Relaxed structures from a DFT study of the (-221) twin boundary in monoclinic HfO2

They can include metastable forms and reference structures, such as a clean host or a free molecule. Learned potentials proposed many of the starting structures, and made any amorphous part.

One form of the boundary (68 Hf and 136 O atoms), relaxed in r2SCAN:
204
Lattice="7.2799 0 0 -2.3677 10.7175 0 -3.0189 4.8529 30.9897" pbc="T T T"
O 1.038 2.842 0.129
Hf 1.995 7.02 0.47
O 5.132 0.935 0.638
O 3.517 5.396 0.736
O -0.006 7.407 0.707
Hf 5.389 6.667 0.784
Hf 3.825 9.809 0.97
O 0.774 0.36 1.056
O -0.827 4.836 1.119
O 1.944 9.036 1.08
Hf -0.079 9.417 1.334
O 3.205 2.899 1.633
O -1.962 8.583 1.861
Hf 1.354 2.035 2.244
O 2.907 0.402 2.497
Hf 4.759 1.74 2.528
O -0.63 2.466 2.459
O 2.133 6.677 2.477
Hf 3.191 4.842 2.752
O 5.124 6.136 2.844
O 3.502 10.63 2.825
O 1.323 4.046 2.918
Hf -0.705 4.457 3.08
O 4.706 3.661 3.525
O 0.195 8.529 3.464
O 1.419 1.611 4.247
Hf -1.627 7.685 4.189
O 3.688 8.165 4.28
Hf 1.79 7.431 4.416
O -0.077 6.049 4.454
Hf 0.221 10.534 4.477
O 4.503 1.184 4.557
O 2.929 5.624 4.648
O -1.649 9.711 4.702
Hf 3.603 10.202 4.718
O 1.779 9.391 5.194
O -0.569 3.316 5.397
O 3.04 3.058 6.147
Hf 1.152 2.293 6.205
Hf 4.969 2.44 6.208
O -1.695 7.134 6.215
O 0.081 11.301 6.343
O 4.039 11.521 6.28
Hf -0.553 5.306 6.358
Hf 2.989 5.145 6.526
O 1.779 7 6.573
O 4.931 4.467 6.681
O 1.165 4.331 6.857
O -1.876 9.569 7.63
O 2.011 9.906 7.964
Hf -0.042 10.369 8.087
O 0.879 1.498 8.181
Hf 3.861 10.763 8.233
O 5.121 1.911 8.29
O -0.632 5.889 8.256
O 3.527 6.197 8.328
Hf -1.852 7.605 8.389
Hf 2.006 7.832 8.509
O 0.056 8.38 8.566
O 3.775 8.713 9.292
O 1.182 4.016 9.472
O 5.007 4.325 9.911
Hf 3.005 4.829 9.917
O 1.541 6.5 10.047
O -0.087 10.959 9.964
Hf -0.41 5.144 10.116
Hf 1.168 2.049 10.221
O -3.119 11.38 10.175
O 3.086 2.766 10.267
Hf 5.04 2.3 10.427
O -1.555 6.944 10.374
O 1.684 8.946 11.047
O -0.441 3.143 11.154
Hf 3.561 9.746 11.47
O -1.687 9.369 11.721
O 2.11 11.442 11.739
O 2.868 5.207 11.802
Hf 0.188 10.162 11.836
O -0.089 5.713 12.112
Hf 1.753 7.04 12.098
O 3.644 7.759 12.133
O -0.852 12.009 12.14
Hf -1.653 7.342 12.377
O 4.679 3.174 12.727
O 0.208 8.208 12.971
Hf -0.714 4.017 13.288
O 3.421 10.128 13.458
O 1.304 3.65 13.566
O 5.063 5.659 13.579
Hf 3.203 4.399 13.661
Hf 2.387 11.967 13.806
O 0.525 10.705 13.859
O -3.006 12.717 13.862
O 2.152 6.246 13.974
Hf -1.012 12.332 14.14
O -1.974 8.132 14.49
O 3.24 2.469 14.735
Hf -0.082 8.999 15.033
O -0.886 4.351 15.284
O 1.918 8.609 15.339
Hf 3.796 9.373 15.348
O -1.609 10.629 15.296
Hf -1.902 6.197 15.642
O 3.502 4.941 15.693
O -0.025 6.961 15.65
O 2.78 11.22 15.705
Hf 1.975 6.571 15.957
O -1.347 13.102 16.254
O 3.867 7.439 16.499
Hf 2.905 3.238 16.85
O -0.259 9.325 17.016
O 4.9 2.854 17.128
O 1.368 4.865 17.131
Hf -0.494 3.603 17.183
Hf -1.31 11.171 17.329
O -3.169 9.911 17.411
O 0.589 11.92 17.423
O -1.528 5.443 17.532
Hf 2.607 11.553 17.702
O 1.685 7.363 18.019
O -2.785 12.396 18.262
Hf 3.546 8.229 18.612
O 2.745 3.562 18.85
O -1.751 7.811 18.857
Hf 0.141 8.53 18.891
O 1.982 9.857 18.877
Hf 1.706 5.408 19.154
O -0.974 10.363 19.187
O -0.216 4.129 19.25
O 3.58 6.202 19.268
Hf -1.667 5.824 19.519
O 2.334 12.428 19.835
O 0.209 6.624 19.942
O 3.448 8.627 20.616
Hf -3.147 13.27 20.562
O -1.192 12.804 20.722
O 5.012 4.19 20.814
Hf 0.726 13.521 20.769
O 0.352 9.071 20.942
Hf 2.303 10.427 20.874
O 1.98 4.612 21.025
Hf -1.112 10.741 21.072
O -3.113 11.245 21.078
O 0.711 11.554 21.517
O -1.882 6.857 21.698
O 1.837 7.19 22.423
Hf -0.112 7.738 22.481
Hf 3.745 7.965 22.601
O -1.633 9.373 22.662
O 2.526 9.682 22.734
O -3.228 13.659 22.7
Hf -1.968 4.807 22.757
O 1.014 14.073 22.808
Hf 1.935 5.202 22.902
O -0.118 5.664 23.026
O 3.769 6.001 23.359
O 0.729 11.239 24.133
O -3.038 11.104 24.308
O 0.114 8.571 24.416
Hf -1.096 10.425 24.464
O 1.812 4.269 24.647
Hf 2.446 10.265 24.632
O -2.146 4.05 24.71
O 3.588 8.437 24.775
O -1.146 12.513 24.843
Hf -3.076 13.13 24.782
Hf 0.742 13.277 24.785
O 2.463 12.254 25.593
O 0.115 6.179 25.796
Hf -1.709 5.368 26.271
O 3.543 5.859 26.287
O -1.035 9.946 26.342
O -2.61 14.386 26.433
Hf 1.673 5.037 26.513
O 1.97 9.522 26.535
Hf 0.104 8.139 26.573
O -1.794 7.405 26.709
O 0.474 13.959 26.742
Hf 3.52 7.885 26.8
O 1.698 7.042 27.526
O -2.813 11.91 27.465
Hf 2.599 11.113 27.91
O -3.231 9.434 28.146
O 0.571 11.525 28.072
O -1.608 4.94 28.165
Hf -1.297 10.728 28.238
O -0.239 8.893 28.513
O 2.523 13.104 28.53
Hf -2.866 13.831 28.461
O -1.014 15.169 28.492
Hf 0.539 13.536 28.746
O 3.855 6.987 29.129
O -1.312 12.671 29.357
Hf 1.972 6.153 29.655
O -0.05 6.534 29.909
O 2.721 10.734 29.871
O 1.119 15.21 29.934
Hf -1.931 5.761 30.02
Hf -3.496 8.903 30.205
O 1.899 8.164 30.283
O -1.623 10.174 30.253
O -3.239 14.635 30.351
Hf -0.102 8.55 30.519
O 0.855 12.728 30.86

One form of the boundary (68 Hf and 136 O atoms), relaxed in r2SCAN:
204
Lattice="7.2799 0 0 -2.3677 10.7175 0 -0.5034 -4.8033 30.9999" pbc="T T T"
O 1.036 2.835 0.123
Hf 1.986 7.027 0.443
O 5.189 0.965 0.665
O 3.521 5.4 0.719
Hf 5.39 6.652 0.764
O -0.003 7.402 0.762
O 1.929 9.077 0.998
Hf 3.826 9.832 1.031
O 0.775 0.36 1.052
O -0.89 4.798 1.12
Hf -0.075 9.448 1.334
O 3.263 2.94 1.658
O -1.961 8.57 1.883
Hf 1.367 2.068 2.199
O 2.196 6.726 2.439
O 2.909 0.446 2.471
Hf 4.782 1.693 2.539
O -0.625 2.47 2.534
O 1.317 4.132 2.804
Hf 3.214 4.867 2.75
O 5.091 6.111 2.841
O 5.811 -0.137 2.903
Hf -0.689 4.487 3.126
O 0.254 8.645 3.396
O 4.678 3.623 3.706
Hf -1.628 7.797 4.052
O 1.548 1.778 4.201
O -0.075 6.184 4.333
Hf 1.789 7.53 4.317
O 3.683 8.222 4.295
Hf 2.596 -0.101 4.488
O -1.642 9.84 4.504
O 4.469 1.164 4.588
O 2.901 5.683 4.631
Hf 6.009 -0.494 4.932
O -0.467 3.669 5.201
O 1.734 9.438 5.299
Hf 5.001 2.728 5.823
O 6.571 1.26 6.116
Hf 1.12 2.491 6.104
O 3.056 3.233 6.089
O -1.614 7.353 6.083
O 2.21 0.657 6.348
Hf -0.463 5.616 6.307
O 1.51 6.981 6.377
Hf 2.998 5.266 6.503
O 5.013 4.693 6.693
O 1.158 4.475 6.901
O 4.351 9.537 6.923
O 4.634 1.649 7.788
Hf 2.962 0.359 8.134
Hf 6.328 0.45 8.12
O -0.254 9.141 8.141
O 0.829 1.834 8.182
O -0.39 6.545 8.198
O 3.416 6.646 8.199
Hf 1.409 7.931 8.171
Hf -2.037 8.165 8.183
O 4.512 -0.9 8.262
O 6.804 -1.083 9.454
O 1.221 4.522 9.481
O 5.08 4.788 9.786
Hf 3.053 5.332 9.868
O 2.333 0.738 9.98
O 1.524 7.043 10.014
O 6.408 1.415 10.133
Hf -0.386 5.7 10.101
Hf 1.173 2.536 10.187
O 3.154 3.255 10.166
O -1.558 7.423 10.323
Hf 5.064 2.91 10.772
O 4.157 -1.204 11.111
O -0.352 3.761 11.235
Hf 6.053 -0.417 11.395
O 4.497 1.246 11.841
O 2.941 5.739 11.756
O 0.77 -0.784 11.86
Hf 2.645 -0.016 11.868
O 1.571 1.857 12.131
O -0.011 6.276 12.086
Hf 1.839 7.609 12.067
O 3.735 8.303 12.076
Hf -1.58 7.883 12.333
O 4.744 3.71 12.69
O 2.667 -1.987 12.983
Hf -0.605 4.593 13.276
O 5.878 -0.063 13.473
O 1.379 4.212 13.607
O 5.141 6.19 13.555
Hf 3.269 4.975 13.656
O 2.941 0.532 13.901
Hf 4.84 1.738 13.878
O -0.577 2.558 13.863
O 2.255 6.806 13.956
Hf 1.422 2.151 14.148
O 0.469 -2.07 14.499
O 3.32 3.019 14.728
Hf 2.35 -1.203 15.036
Hf 6.246 -0.829 15.346
O 0.823 0.437 15.316
O -0.819 4.902 15.269
O 4.351 -1.567 15.354
O 0.058 7.481 15.646
O 5.228 1.012 15.731
O 3.586 5.477 15.684
Hf -1.837 6.743 15.654
Hf 2.059 7.117 15.964
O 1.089 2.895 16.272
O 3.94 7.984 16.501
Hf 2.986 3.763 16.852
O 2.154 -0.891 17.044
O 4.986 3.356 17.137
Hf -0.432 4.176 17.122
O 1.468 5.382 17.099
Hf 1.14 0.94 17.344
O -0.732 -0.276 17.445
O 3.03 1.702 17.393
O -1.469 5.977 17.527
Hf 5.014 1.322 17.724
O 1.742 7.901 18.016
O -0.335 2.204 18.31
Hf 5.989 -1.969 18.667
O 0.674 -2.389 18.924
Hf 2.569 -1.695 18.933
O 4.42 -0.362 18.914
O 2.838 4.057 18.869
Hf 1.764 5.93 19.132
O 3.639 6.698 19.14
O 1.468 0.176 19.244
O -0.088 4.668 19.159
Hf -1.644 6.331 19.605
O 4.761 2.153 19.765
O 0.252 7.119 19.889
Hf -0.656 3.004 20.228
O 5.967 -1.509 20.677
O 1.255 2.659 20.833
Hf 3.236 3.378 20.813
Hf 4.795 0.214 20.899
O -1.999 4.499 20.867
O 2.885 -1.128 20.986
O 2.076 5.177 21.02
Hf 1.356 0.582 21.132
O -0.671 1.126 21.213
O 3.188 1.392 21.519
O -2.395 6.997 21.546
O -0.103 6.814 22.738
Hf 6.446 -2.251 22.817
Hf 3 -2.016 22.829
O 0.992 -0.732 22.801
O 4.799 -0.631 22.802
O 3.58 4.081 22.818
O 4.663 -3.227 22.859
Hf -1.919 5.464 22.88
Hf 1.447 5.555 22.866
O -0.225 4.265 23.212
O 0.057 -3.623 24.077
O 3.251 1.439 24.099
O -0.604 1.221 24.307
Hf 1.411 0.648 24.497
O 2.898 -1.067 24.623
Hf 4.872 0.298 24.693
O 2.199 5.257 24.652
O 6.023 -1.438 24.917
O 1.353 2.682 24.911
Hf 3.289 3.423 24.896
O -2.162 4.654 24.884
Hf -0.592 3.187 25.177
O 2.675 -3.524 25.701
O 4.876 2.245 25.799
Hf -1.6 6.408 26.068
O 1.508 0.231 26.369
O -0.06 4.75 26.412
O 6.051 -3.926 26.496
Hf 1.812 6.015 26.512
O 0.726 -2.308 26.705
Hf 2.62 -1.615 26.683
O 4.483 -0.27 26.667
O 2.861 4.136 26.799
Hf 6.037 -1.882 26.948
O -0.269 2.291 27.294
O 4.155 -2.73 27.604
Hf 5.098 1.427 27.874
O -1.402 6.051 28.097
O -0.682 -0.197 28.159
Hf 1.195 1.047 28.25
O 3.092 1.782 28.196
O 5.034 3.445 28.466
Hf -0.373 4.221 28.461
O 1.5 5.468 28.529
O 2.213 -0.812 28.561
Hf 3.042 3.846 28.801
O 6.37 -2.656 29.117
O 1.146 2.974 29.342
Hf 4.484 -3.534 29.666
O 5.299 1.116 29.88
O 3.634 5.554 29.948
Hf 0.583 -3.918 29.969
O 2.48 -3.163 30.001
O 4.412 -1.488 30.238
Hf -0.981 -0.738 30.236
O 0.888 0.514 30.281
O -0.78 4.949 30.335
Hf 2.423 -1.113 30.557
O 3.372 3.079 30.877

One form of the boundary (68 Hf and 136 O atoms), relaxed in r2SCAN:
204
Lattice="7.2799 0 0 -2.3677 10.7175 0 0.4736 5.4716 31.0521" pbc="T T T"
O 0.966 0.835 0.14
Hf 2.851 1.591 0.141
O 4.712 2.835 0.165
O 3.065 7.28 0.233
Hf 6.245 1.205 0.43
O -0.073 5.412 0.763
O 4.356 0.338 1.008
Hf 5.313 4.553 1.313
O -0.434 2.922 1.582
Hf 1.447 4.172 1.645
O 3.32 4.947 1.628
O -1.139 9.202 1.563
O 5.265 6.608 1.921
Hf -0.117 7.348 1.868
O 2.475 2.34 2.023
O 1.773 8.59 1.951
Hf 3.254 6.958 2.246
O 4.178 11.128 2.509
O 1.345 6.091 2.8
Hf 2.332 10.292 3.121
O 5.497 4.265 3.296
O 0.358 10.696 3.409
O 3.884 8.659 3.46
Hf -1.539 9.995 3.469
Hf 6.511 2.382 3.601
O 4.641 1.601 3.707
O 1.14 3.641 3.701
O -0.399 8.151 3.738
Hf 2.628 1.973 4.048
O 3.469 6.102 4.311
O 0.736 1.207 4.371
Hf 1.643 5.158 4.97
Hf 5.079 5.009 5.192
O -0.269 5.72 5.197
O 2.505 9.973 5.193
O 3.276 3.678 5.284
O 6.098 3.162 5.442
Hf 3.501 8.084 5.435
O -1.603 9.517 5.544
Hf -0.315 7.778 5.629
O 1.703 7.167 5.768
O 5.117 6.994 5.974
O 0.492 11.773 6.169
O 1.194 3.908 6.817
Hf 2.404 10.718 7.15
O 4.431 11.556 7.072
Hf -1.029 10.743 7.233
Hf 6.624 2.868 7.307
Hf 3.103 3.023 7.297
O 4.87 4.515 7.299
O 3.463 8.933 7.276
O 0.286 9.093 7.306
O 4.751 1.932 7.689
O 2.073 1.648 8.46
O 5.172 7.166 8.601
Hf -0.284 7.991 9.024
O 1.744 7.473 9.051
O -1.641 9.725 9.056
O 6.336 3.464 9.185
O 3.089 4.052 9.228
Hf 3.58 8.334 9.186
Hf 5.132 5.203 9.331
O -0.164 5.918 9.291
O 2.46 10.187 9.293
Hf 1.726 5.558 9.934
O 3.595 6.408 10.378
O -1.78 12.144 10.449
Hf 2.465 2.245 10.522
O 2.157 12.599 10.817
O -0.497 8.363 10.923
Hf 6.388 2.653 11.045
O 1.108 3.9 10.971
O 0.284 10.937 11.1
O 3.849 8.959 11.164
Hf -1.627 10.233 11.19
O 5.441 4.548 11.3
Hf 2.243 10.551 11.369
O 1.339 6.364 11.83
O 4.005 11.366 12.159
Hf 3.256 7.256 12.415
O 2.391 2.558 12.621
O 1.726 8.861 12.651
O 5.224 6.897 12.793
Hf -0.156 7.625 12.79
Hf 1.411 4.393 13.025
O 3.275 5.21 12.976
O 6.772 3.185 13.052
O -1.174 9.494 13.086
Hf 5.26 4.811 13.329
O 1.874 11.302 13.641
O -0.106 5.678 13.856
Hf 3.777 12.175 14.167
O 2.979 7.531 14.409
O 4.645 3.098 14.458
O -1.497 11.819 14.543
Hf 0.416 12.556 14.496
Hf 1.981 9.395 14.748
O 0.126 8.147 14.816
O 3.866 10.134 14.762
O 1.815 3.702 14.874
Hf 5.853 9.772 15.087
O 4.927 5.568 15.39
O 0.459 10.622 15.662
Hf -0.467 6.417 15.965
O 5.26 8.042 16.236
O 3.571 12.487 16.178
O 1.52 6.055 16.29
Hf 3.405 6.795 16.304
O 6.883 4.37 16.509
Hf 4.97 3.633 16.556
O 2.407 8.658 16.643
O 0.741 13.092 16.594
Hf 1.609 4.014 16.885
O 5.492 10.511 17.196
O 3.511 4.887 17.411
Hf 0.126 11.378 17.723
O 6.56 6.696 17.966
Hf 3.975 11.796 18.028
O -1.386 13.004 18
O 2.11 10.979 18.076
Hf 5.541 8.564 18.262
O 0.162 9.292 18.259
O 3.659 7.328 18.401
O 2.995 13.631 18.431
Hf 2.129 8.933 18.637
O 1.381 4.823 18.893
O 4.046 9.825 19.222
Hf 3.142 5.638 19.683
O -0.055 11.641 19.752
Hf 7.013 5.956 19.862
O 1.537 7.23 19.888
O 5.101 5.252 19.952
Hf -1.002 13.536 20.007
O 5.883 7.826 20.129
O 4.278 12.289 20.081
O 3.229 3.59 20.235
Hf 2.921 13.944 20.53
O 7.166 4.045 20.603
O 1.791 9.781 20.674
Hf 3.66 10.631 21.118
Hf 0.253 10.986 21.721
O 2.926 6.002 21.759
O 5.55 10.271 21.762
O 2.297 12.138 21.824
Hf 1.806 7.855 21.866
O -0.95 12.725 21.867
O 7.027 6.464 21.996
Hf 5.67 8.198 22.028
O 3.641 8.716 22.001
O 0.214 9.023 22.451
O 3.313 14.541 22.592
O 0.635 14.257 23.363
O 5.1 7.096 23.746
Hf -1.238 13.321 23.745
Hf 6.414 5.447 23.819
O 1.923 7.256 23.776
O 0.516 11.674 23.753
Hf 2.283 13.166 23.755
Hf 2.982 5.471 23.902
O 0.955 4.633 23.98
O 4.192 12.282 24.235
O 4.894 4.416 24.883
O 0.268 9.195 25.078
O 3.683 9.022 25.284
Hf 5.701 8.411 25.423
O 6.989 6.672 25.508
Hf 1.885 8.105 25.618
O -0.712 13.028 25.61
O 2.11 12.511 25.768
O 2.881 6.216 25.859
O 5.655 10.469 25.855
Hf 0.307 11.18 25.86
Hf 3.743 11.031 26.082
O 1.916 10.087 26.741
O 4.65 14.982 26.681
Hf 2.758 14.216 27.004
O 5.785 8.038 27.314
O 0.745 14.588 27.345
O 4.246 12.549 27.351
Hf -1.125 13.807 27.451
O 5.028 5.493 27.643
Hf 6.925 6.194 27.583
O 1.502 7.53 27.592
O -0.111 11.925 27.756
Hf 3.054 5.897 27.931
O 4.041 10.098 28.252
O 1.208 5.061 28.543
Hf 2.132 9.231 28.806
O 2.911 13.849 29.029
O 3.613 7.599 29.101
O 0.121 9.581 29.131
Hf 5.503 8.841 29.184
O 2.066 11.242 29.424
Hf 3.938 12.017 29.407
O 6.525 6.987 29.489
O 5.82 13.267 29.47
Hf 0.073 11.636 29.739
O 1.03 15.851 30.044
O 5.459 10.777 30.289
Hf -0.859 14.984 30.622
O 2.321 8.909 30.819
O 0.674 13.354 30.887
Hf 2.535 14.598 30.911
O 4.42 15.354 30.912
